Relaxed surfaces of RuMn3Nb12 (Pm-3m)

Miller indices refer to the conventional cell with roughly a = 6.4 Å. A slab's termination, or an adsorbate's site, needn't be the most stable one. Unless it was free, the lattice is the bulk crystal's, which may come from another functional.

A (110) slab (9 Mn, 36 Nb and 3 Ru atoms, net moment 4.9 μB), relaxed in r2SCAN with the first 16 atoms held:
48
Lattice="6.4591 0 0 0 9.0838 0 0 0 26.1522" pbc="T T F"
Ru 0 0 11.932
Nb 3.23 0 11.932
Nb 1.61 2.254 11.932
Nb 4.849 2.254 11.932
Mn 0 4.542 11.932
Nb 3.23 4.542 11.932
Nb 1.61 6.83 11.932
Nb 4.849 6.83 11.932
Nb 1.61 0 14.185
Nb 4.849 0 14.185
Nb 0 2.271 14.203
Mn 3.23 2.271 14.203
Nb 1.61 4.542 14.22
Nb 4.849 4.542 14.22
Nb 0 6.813 14.203
Mn 3.23 6.813 14.203
Mn 0 0 7.448
Nb 3.23 0 7.419
Nb 3.23 4.542 7.403
Nb 1.614 2.358 7.451
Nb 4.846 2.358 7.451
Ru 0 4.542 7.537
Nb 1.614 6.726 7.451
Nb 4.846 6.726 7.451
Nb 0 2.266 9.646
Mn 3.23 2.284 9.632
Nb 0 6.818 9.646
Mn 3.23 6.8 9.632
Nb 1.649 0 9.652
Nb 4.811 0 9.652
Nb 1.619 4.542 9.66
Nb 4.84 4.542 9.66
Mn 0 0 16.484
Nb 3.23 0 16.484
Nb 1.585 2.272 16.486
Nb 4.874 2.272 16.486
Ru 0 4.542 16.522
Nb 3.23 4.542 16.498
Nb 1.585 6.812 16.486
Nb 4.874 6.812 16.486
Nb 1.606 0 18.717
Nb 4.853 0 18.717
Nb 0 2.209 18.724
Mn 3.23 2.267 18.673
Nb 1.568 4.542 18.664
Nb 4.891 4.542 18.664
Mn 3.23 6.817 18.673
Nb 0 6.875 18.724

A (210) slab (12 Mn, 48 Nb and 4 Ru atoms, net moment 9.9 μB), relaxed in r2SCAN with the first 20 atoms held:
64
Lattice="6.4591 0 0 0 14.3628 0 0 0 26.2702" pbc="T T F"
Nb 0 4.309 11.699
Mn 3.23 4.309 11.699
Ru 0 11.49 11.699
Nb 3.23 11.49 11.699
Nb 1.61 6.458 12.434
Nb 4.849 6.458 12.434
Nb 1.61 13.628 12.411
Nb 4.849 13.628 12.411
Mn 0 1.436 13.135
Nb 3.23 1.436 13.135
Nb 0 8.618 13.135
Mn 3.23 8.618 13.135
Nb 1.61 10.778 13.837
Nb 4.849 10.778 13.837
Nb 1.61 3.607 13.859
Nb 4.849 3.607 13.859
Ru 0 5.745 14.571
Nb 3.23 5.745 14.571
Nb 0 12.927 14.571
Mn 3.23 12.927 14.571
Mn 0 12.962 7.466
Nb 3.23 13.009 7.61
Nb 1.616 0.792 8.176
Nb 4.843 0.792 8.176
Nb 1.432 7.647 8.41
Nb 5.027 7.647 8.41
Nb 3.23 2.842 8.77
Nb 0 9.95 8.774
Mn 3.23 9.997 8.79
Ru 0 2.815 8.934
Nb 1.552 4.959 9.513
Nb 4.907 4.959 9.513
Nb 1.623 12.219 9.582
Nb 4.836 12.219 9.582
Nb 0 0.029 10.275
Mn 3.23 0.029 10.26
Nb 3.23 7.134 10.288
Mn 0 7.163 10.285
Nb 1.626 2.174 10.962
Nb 4.833 2.174 10.962
Nb 1.567 9.327 10.964
Nb 4.892 9.327 10.964
Nb 1.621 0.732 15.294
Nb 4.838 0.732 15.294
Nb 1.586 7.872 15.294
Nb 4.873 7.872 15.294
Mn 3.23 2.85 16.022
Nb 0 2.893 16.027
Mn 0 10.06 16.009
Nb 3.23 10.053 16.024
Nb 1.614 5.047 16.719
Nb 4.845 5.047 16.719
Nb 1.579 12.255 16.75
Nb 4.88 12.255 16.75
Ru 0 0.122 17.376
Mn 3.23 7.198 17.385
Nb 3.23 0.071 17.538
Nb 0 7.207 17.462
Nb 1.59 2.032 18.025
Nb 4.869 2.032 18.025
Nb 1.592 9.32 18.13
Nb 4.867 9.32 18.13
Nb 0 11.383 18.665
Mn 3.23 11.491 18.82

A (211) slab (12 Mn, 48 Nb and 4 Ru atoms, net moment 7.3 μB), relaxed in r2SCAN with the first 32 atoms held:
64
Lattice="9.1092 0 0 -0.0508 11.146 0 0 0 23.9967" pbc="T T F"
Nb 0.025 1.83 10.032
Nb 4.58 1.83 10.032
Nb 0.018 4.634 10.035
Nb 4.562 4.614 10.049
Ru 0 7.403 10.032
Mn 4.555 7.403 10.032
Nb -0.018 10.173 10.029
Nb 4.547 10.193 10.015
Nb 2.29 5.542 11.344
Nb 6.845 5.542 11.344
Nb 2.265 8.317 11.337
Nb 6.844 8.326 11.331
Mn 2.265 11.115 11.344
Mn 6.819 11.115 11.344
Nb 2.315 2.767 11.351
Nb 6.845 2.758 11.357
Nb 0.018 6.47 12.639
Nb 0.033 0.892 12.674
Nb 4.598 0.912 12.66
Mn 0.025 3.681 12.657
Ru 4.58 3.681 12.657
Nb 4.562 6.45 12.653
Nb 0 9.254 12.657
Nb 4.555 9.254 12.657
Nb 2.315 1.82 13.969
Nb 6.87 1.82 13.969
Nb 2.315 4.604 13.956
Nb 6.845 4.595 13.962
Mn 2.29 7.393 13.969
Mn 6.845 7.393 13.969
Nb 2.265 10.182 13.982
Nb 6.844 10.191 13.976
Nb -0.019 5.318 7.493
Nb 4.597 5.405 7.495
Mn -0.022 11.033 7.484
Nb 4.549 2.63 7.56
Nb 0.089 2.72 7.578
Nb 0.013 8.11 7.615
Nb 4.564 8.203 7.627
Ru 4.529 11.107 7.666
Nb 2.331 0.946 8.643
Nb 6.813 0.918 8.654
Mn 2.309 3.701 8.739
Mn 6.83 3.716 8.698
Nb 2.301 6.465 8.745
Nb 2.246 9.233 8.714
Nb 6.855 9.254 8.701
Nb 6.826 6.5 8.763
Nb 0.011 5.535 15.24
Nb 4.535 8.278 15.195
Nb 0.046 2.667 15.322
Nb 4.595 2.712 15.324
Nb 4.581 5.517 15.308
Nb 0.024 8.397 15.271
Ru -0.009 11.123 15.273
Mn 4.55 11.09 15.29
Nb 2.241 6.699 16.311
Nb 2.215 0.906 16.433
Nb 6.981 0.892 16.427
Nb 6.879 6.682 16.357
Mn 6.893 3.736 16.506
Mn 2.302 3.763 16.504
Nb 6.767 9.412 16.485
Nb 2.366 9.476 16.519

A (100) slab (6 Mn, 24 Nb and 2 Ru atoms, net moment 1 μB), relaxed in r2SCAN with the first 16 atoms held:
32
Lattice="6.4232 0 0 0 6.4591 0 0 0 26.0083" pbc="T T F"
Ru 0 0 10.602
Nb 3.212 0 10.602
Nb 0 3.23 10.602
Mn 3.212 3.23 10.602
Nb 1.593 1.61 12.195
Nb 4.83 1.61 12.195
Nb 1.593 4.849 12.195
Nb 4.83 4.849 12.195
Nb 0 0 13.813
Mn 3.212 0 13.813
Mn 0 3.23 13.813
Nb 3.212 3.23 13.813
Nb 1.593 1.61 15.431
Nb 4.83 1.61 15.431
Nb 1.593 4.849 15.431
Nb 4.83 4.849 15.431
Nb 0 0 7.399
Mn 3.212 0 7.387
Mn 0 3.23 7.374
Nb 3.212 3.23 7.457
Nb 1.583 1.596 9.002
Nb 4.84 1.596 9.002
Nb 1.583 4.863 9.002
Nb 4.84 4.863 9.002
Nb 3.212 0 17.033
Nb 0 3.23 17.049
Mn 3.212 3.23 17.034
Ru 0 0 17.081
Nb 1.725 1.731 18.475
Nb 4.698 1.731 18.475
Nb 1.725 4.728 18.475
Nb 4.698 4.728 18.475

A (321) slab (18 Mn, 72 Nb and 6 Ru atoms, net moment 11.5 μB), relaxed in r2SCAN with the first 32 atoms held:
96
Lattice="11.1461 0 0 3.7845 13.9218 0 0 0 24.2585" pbc="T T F"
Mn 3.722 4.948 10.84
Nb 9.295 4.948 10.84
Nb 12.079 4.939 10.825
Nb 5.615 11.909 10.84
Nb 8.418 11.904 10.842
Ru 11.188 11.909 10.84
Nb 13.957 11.915 10.838
Nb 6.512 4.958 10.855
Nb 1.851 2.46 11.699
Nb 4.634 2.462 11.716
Mn 7.424 2.46 11.699
Nb 10.213 2.459 11.681
Mn 3.743 9.421 11.699
Nb 6.541 9.408 11.703
Nb 9.316 9.421 11.699
Nb 12.091 9.435 11.694
Nb 12.121 13.885 12.542
Nb 4.675 6.928 12.559
Ru 7.445 6.933 12.557
Nb 10.214 6.939 12.555
Nb 13.018 6.933 12.557
Nb 6.553 13.904 12.572
Nb 9.337 13.894 12.557
Mn 14.91 13.894 12.557
Nb 2.798 4.432 13.421
Nb 5.573 4.445 13.416
Mn 11.146 4.445 13.416
Nb 8.348 4.459 13.411
Nb 4.676 11.408 13.434
Mn 7.465 11.406 13.416
Nb 10.255 11.404 13.398
Nb 13.038 11.406 13.416
Mn 7.364 0.962 7.525
Nb 9.317 7.898 7.533
Nb 1.858 0.903 7.557
Nb 4.474 0.926 7.621
Nb 10.233 1.099 7.622
Nb 11.99 7.828 7.607
Nb 6.299 7.952 7.571
Ru 3.717 7.832 7.692
Nb 1.77 5.398 8.243
Nb 10.256 5.385 8.312
Nb 4.552 5.512 8.298
Mn 7.408 5.518 8.301
Nb 6.558 12.351 8.285
Nb 9.246 12.412 8.256
Mn 3.748 12.457 8.332
Nb 12.044 12.401 8.364
Ru 11.125 2.944 9.122
Nb 2.756 2.964 9.147
Nb 5.562 2.982 9.143
Nb 8.4 2.996 9.077
Nb 4.683 9.927 9.052
Mn 7.461 9.894 9.148
Nb 13.024 9.945 9.1
Nb 10.289 9.905 9.156
Nb 0.971 0.484 9.991
Mn 3.701 0.465 9.976
Nb 6.428 0.47 9.999
Nb 9.272 0.495 9.977
Nb 2.741 7.438 9.997
Nb 5.585 7.446 10.006
Nb 8.452 7.438 9.973
Mn 11.191 7.422 9.964
Nb 8.452 8.908 14.243
Nb 6.437 1.937 14.282
Nb 9.305 1.938 14.265
Nb 0.997 1.957 14.277
Ru 3.711 1.973 14.283
Nb 2.744 8.927 14.269
Nb 5.609 8.92 14.27
Mn 11.158 8.934 14.273
Nb 12.02 6.398 15.077
Mn 3.716 6.463 15.12
Nb 8.343 13.357 15.102
Mn 11.176 13.376 15.131
Nb 6.515 6.418 15.172
Nb 9.293 6.417 15.175
Nb 13.984 13.308 15.248
Nb 5.609 13.396 15.183
Mn 7.428 3.89 15.899
Ru 3.781 10.866 15.855
Nb 10.228 3.905 15.971
Nb 1.926 3.963 16.01
Nb 4.662 3.967 15.974
Nb 6.493 10.942 15.957
Nb 9.404 10.917 15.978
Nb 12.192 10.902 15.987
Nb 10.406 8.534 16.65
Nb 4.675 8.603 16.639
Nb 5.579 1.416 16.716
Nb 2.968 1.534 16.695
Nb 8.489 1.555 16.662
Nb 12.999 8.4 16.687
Mn 7.517 8.501 16.73
Mn 11.252 1.481 16.763
